Relaxed structures: Fm-3m KF(100) on Fd-3m La2Zr2O7(110)

6 cells of KF(100) on 1 of La2Zr2O7(110), with [011] along [1-10]; the film is strained by +2.2% and −3.7% in the plane and +0.4% along its normal. The learned potential PET-MAD placed the film on the substrate, for up to three pairs of terminations. DFT then relaxed up to 6 Å on each side of the interface, with the rest of the substrate held and the rest of the film rigid, and the same atoms of each slab alone.

The interface (42 F, 42 K, 20 La, 70 O and 20 Zr atoms), relaxed in r2SCAN+rVV10:
194
Lattice="7.6252 0 0 0 10.7837 0 0 0 51.2" pbc="T T F"
O 1.7 8.136 6.759
O 5.925 8.134 6.765
La 3.809 9.623 6.988
Zr 0 9.255 7.085
O 1.493 0.008 7.312
O 6.132 0.007 7.311
O 3.814 0.68 8.633
O 3.813 5.228 8.843
La 1.927 6.744 8.765
La 5.697 6.744 8.76
O 3.81 8.34 8.799
Zr 1.81 1.202 8.928
Zr 5.815 1.199 8.928
O 0 2.134 8.854
O 0 5.549 8.912
O 0.003 8.571 8.918
O 2.254 2.711 10.304
O 5.368 2.712 10.3
O 1.597 10.747 10.451
O 6.027 10.748 10.452
Zr 3.811 4.118 10.611
La 7.624 4.053 10.605
La 3.812 9.314 10.84
Zr 0 9.361 10.831
O 2.242 5.39 11.115
O 5.381 5.387 11.12
O 1.597 8.108 11.093
O 6.028 8.105 11.088
O 3.813 0 12.65
La 1.906 1.348 12.65
La 5.719 1.348 12.65
O 0 2.696 12.65
O 3.813 3.158 12.65
O 0 5.854 12.65
Zr 1.906 6.74 12.65
Zr 5.719 6.74 12.65
O 3.813 7.626 12.65
O 0 10.322 12.65
O 2.233 5.392 14.23
O 5.392 5.392 14.23
O 1.579 8.088 14.23
O 6.046 8.088 14.23
La 0 4.044 14.556
Zr 3.813 4.044 14.556
Zr 0 9.436 14.556
La 3.813 9.436 14.556
O 1.579 0 14.883
O 6.046 0 14.883
O 2.233 2.696 14.883
O 5.392 2.696 14.883
O 3.813 0.462 16.463
Zr 1.906 1.348 16.463
Zr 5.719 1.348 16.463
O 0 2.234 16.463
O 3.813 4.93 16.463
O 0 5.392 16.463
La 1.906 6.74 16.463
La 5.719 6.74 16.463
O 3.813 8.088 16.463
O 0 8.55 16.463
O 1.579 0 18.042
O 6.046 0 18.042
O 2.233 2.696 18.042
O 5.392 2.696 18.042
La 0 4.044 18.369
Zr 3.813 4.044 18.369
Zr 0 9.436 18.369
La 3.813 9.436 18.369
O 2.233 5.392 18.696
O 5.392 5.392 18.696
O 1.579 8.088 18.696
O 6.046 8.088 18.696
O 3.813 0 20.276
La 1.906 1.348 20.276
La 5.719 1.348 20.276
O 0 2.696 20.276
O 3.813 3.158 20.276
O 0 5.854 20.276
Zr 1.906 6.74 20.276
Zr 5.719 6.74 20.276
O 3.813 7.626 20.276
O 0 10.322 20.276
O 2.245 5.389 21.824
O 5.381 5.388 21.823
O 1.587 8.1 21.833
O 6.039 8.1 21.834
La 3.812 9.314 22.076
Zr 0 9.364 22.131
La 0 4.043 22.329
Zr 3.813 4.108 22.327
O 1.617 10.744 22.504
O 6.008 10.744 22.503
O 2.236 2.711 22.632
O 5.39 2.711 22.631
Zr 1.814 1.211 24.02
Zr 5.812 1.211 24.02
O 0.001 8.598 24.026
O 0.001 2.141 24.132
O 3.814 5.179 24.101
O 0.001 5.499 24.065
La 1.922 6.747 24.104
La 5.705 6.747 24.104
O 3.814 8.265 24.063
O 3.813 0.766 24.355
O 1.499 0.027 25.677
O 6.128 0.026 25.677
Zr 0.002 9.258 25.937
La 3.817 9.586 25.928
O 1.726 8.101 26.102
O 5.902 8.101 26.103
F 0.004 9.446 28.125
K 1.833 0.595 28.437
K 5.805 0.594 28.441
K 1.913 4.036 28.38
K 5.729 4.036 28.373
F 3.817 9.503 28.352
F 3.821 2.205 28.492
F 3.82 5.766 28.648
K 1.912 7.465 28.579
K 5.727 7.463 28.583
F 0.007 2.316 28.657
F 0.008 5.763 28.681
F 1.9 0.387 31.108
F 5.747 0.386 31.11
K 3.824 2.213 31.123
K 3.823 9.415 31.139
K 0.011 2.243 31.199
F 1.934 3.997 31.163
F 5.712 3.998 31.163
K 0.012 5.765 31.212
K 3.823 5.785 31.204
F 1.911 7.639 31.192
F 5.736 7.639 31.193
K 0.012 9.4 31.165
K 1.921 0.404 33.817
K 5.733 0.404 33.817
F 0.014 2.201 33.817
F 3.827 2.201 33.817
K 1.921 3.999 33.817
K 5.733 3.999 33.817
F 0.014 5.796 33.817
F 3.827 5.796 33.817
K 1.921 7.593 33.817
K 5.733 7.593 33.817
F 0.014 9.39 33.817
F 3.827 9.39 33.817
F 1.921 0.404 36.467
F 5.733 0.404 36.467
K 0.014 2.201 36.467
K 3.827 2.201 36.467
F 1.921 3.999 36.467
F 5.733 3.999 36.467
K 0.014 5.796 36.467
K 3.827 5.796 36.467
F 1.921 7.593 36.467
F 5.733 7.593 36.467
K 0.014 9.39 36.467
K 3.827 9.39 36.467
K 1.921 0.404 39.117
K 5.733 0.404 39.117
F 0.014 2.201 39.117
F 3.827 2.201 39.117
K 1.921 3.999 39.117
K 5.733 3.999 39.117
F 0.014 5.796 39.117
F 3.827 5.796 39.117
K 1.921 7.593 39.117
K 5.733 7.593 39.117
F 0.014 9.39 39.117
F 3.827 9.39 39.117
F 1.924 0.41 41.78
F 5.737 0.41 41.78
K 0.024 2.209 41.769
K 3.836 2.209 41.769
F 1.924 4.005 41.78
F 5.737 4.005 41.78
K 0.024 5.804 41.769
K 3.836 5.804 41.769
F 1.924 7.599 41.78
F 5.737 7.599 41.78
K 0.024 9.398 41.769
K 3.836 9.398 41.769
K 1.921 0.404 44.422
K 5.734 0.404 44.422
F 0.015 2.2 44.398
F 3.828 2.2 44.398
K 1.921 3.998 44.422
K 5.734 3.998 44.422
F 0.015 5.795 44.398
F 3.828 5.795 44.398
K 1.921 7.593 44.422
K 5.734 7.593 44.422
F 0.015 9.39 44.398
F 3.828 9.39 44.398

The strained slab of Fm-3m KF(100) alone (42 F and 42 K atoms), relaxed in r2SCAN+rVV10:
84
Lattice="7.6252 0 0 0 10.7837 0 0 0 30.24" pbc="T T F"
K 1.93 0.379 7.165
K 5.742 0.379 7.165
F 0.023 2.176 7.184
F 3.836 2.176 7.184
K 1.93 3.973 7.165
K 5.742 3.973 7.165
F 0.023 5.771 7.184
F 3.836 5.771 7.184
K 1.93 7.568 7.165
K 5.742 7.568 7.165
F 0.023 9.365 7.184
F 3.836 9.365 7.184
F 1.929 0.379 9.813
F 5.742 0.379 9.813
K 0.023 2.176 9.821
K 3.836 2.176 9.821
F 1.929 3.974 9.813
F 5.742 3.974 9.813
K 0.023 5.771 9.821
K 3.836 5.771 9.821
F 1.929 7.568 9.813
F 5.742 7.568 9.813
K 0.023 9.365 9.821
K 3.836 9.365 9.821
K 1.93 0.378 12.47
K 5.743 0.378 12.47
F 0.024 2.176 12.47
F 3.836 2.176 12.47
K 1.93 3.973 12.47
K 5.743 3.973 12.47
F 0.024 5.77 12.47
F 3.836 5.77 12.47
K 1.93 7.568 12.47
K 5.743 7.568 12.47
F 0.024 9.365 12.47
F 3.836 9.365 12.47
F 1.93 0.378 15.12
F 5.743 0.378 15.12
K 0.024 2.176 15.12
K 3.836 2.176 15.12
F 1.93 3.973 15.12
F 5.743 3.973 15.12
K 0.024 5.77 15.12
K 3.836 5.77 15.12
F 1.93 7.568 15.12
F 5.743 7.568 15.12
K 0.024 9.365 15.12
K 3.836 9.365 15.12
K 1.93 0.378 17.77
K 5.743 0.378 17.77
F 0.024 2.176 17.77
F 3.836 2.176 17.77
K 1.93 3.973 17.77
K 5.743 3.973 17.77
F 0.024 5.77 17.77
F 3.836 5.77 17.77
K 1.93 7.568 17.77
K 5.743 7.568 17.77
F 0.024 9.365 17.77
F 3.836 9.365 17.77
F 1.934 0.384 20.433
F 5.746 0.384 20.433
K 0.033 2.183 20.422
K 3.846 2.183 20.422
F 1.934 3.979 20.433
F 5.746 3.979 20.433
K 0.033 5.778 20.422
K 3.846 5.778 20.422
F 1.934 7.574 20.433
F 5.746 7.574 20.433
K 0.033 9.373 20.422
K 3.846 9.373 20.422
K 1.931 0.378 23.075
K 5.743 0.378 23.075
F 0.024 2.175 23.051
F 3.837 2.175 23.051
K 1.931 3.973 23.075
K 5.743 3.973 23.075
F 0.024 5.769 23.051
F 3.837 5.769 23.051
K 1.931 7.567 23.075
K 5.743 7.567 23.075
F 0.024 9.364 23.051
F 3.837 9.364 23.051
